Computed properties of Cs2Li2HfS4 (C222)

Cs2Li2HfS4 was derived from Cs2Na2HfTe4 (C222; itself a constructed crystal) by replacing Te by S, then replacing Na by Li.

Method
We optimised the atoms and lattice with plane-wave HSE06 in VASP, keeping the symmetry. We then ran G0W0@HSE06 (VASP) on the result. For comparison we relaxed it with r2SCAN (VASP) and the machine-learned potential PET-MAD-S 1.6.

Computing times, on virtual CPUs of a shared Intel Xeon server
Method | k-points | One run
HSE06 (VASP) | 3×3×3 | 4.8 min on 8 CPUs
r2SCAN (VASP) | 4×4×4 | 2.7 min on 2 CPUs
HLE17 (VASP) | 4×4×4 | 36 min on 1 CPU
r2SCANh (VASP) | 2×2×2 | 3.7 min on 2 CPUs
G0W0@HSE06 (VASP) | 2×2×2 | 14 min on 16 CPUs
evGW@r2SCAN (VASP) | 2×2×2 | 9.9 min on 16 CPUs
PET-MAD-S 1.6 | n/a | under 1 s on 1 CPU
One run is the wall time to compute the 9-atom cell from scratch, at fixed geometry with those k-points, plus any analysis of its bands, orbitals and charges, which differs between methods. Semilocal runs correct the energies, forces and stresses of HSE06 (VASP) for a coarse k-mesh, and a single run's time leaves them out.

The G0W0@HSE06 gap is rough, as its basis and k-mesh aren't fully converged. The formation energy's elemental references include the S8 molecule. The HSE06 k-mesh is coarse, which can put its gap about 0.05 eV off.

Structure
Orthorhombic, C222 (No. 21), with a = 6.157 Å, b = 13.916 Å, c = 6.142 Å
Li 2a (0, 0, 0), 2c (0, 1/2, 1/2)
S 8l (0.227, 0.5933, 0.227)
Cs 4k (1/4, 1/4, 0.268)
Hf 2b (0, 1/2, 0)

Properties
Property | HSE06 | G0W0@HSE06 | r2SCAN | PET-MAD-S 1.6
Band gap (eV) | 4.09 | 5.15 | 3.51 | n/a
Formation energy (eV/atom) | −1.551 | n/a | −1.669 | −1.665
Volume per atom (Å³) | 29.24 | n/a | 28.89 | 28.64
Bulk modulus (GPa) | n/a | n/a | n/a | 20
Harmonic-mean electron mass (m_e) | 0.837 | n/a | 0.939 | n/a
Harmonic-mean hole mass (m_e) | 1.32 | n/a | 1.38 | n/a

In HSE06 the gap is indirect. evGW@r2SCAN tends to overestimate gaps. The self-consistent evGW@r2SCAN in the program VASP gives a band gap of 5.59 eV.

Stability
At 0 K, PET-MAD-S 1.6 finds no imaginary vibration in a supercell of 72 atoms.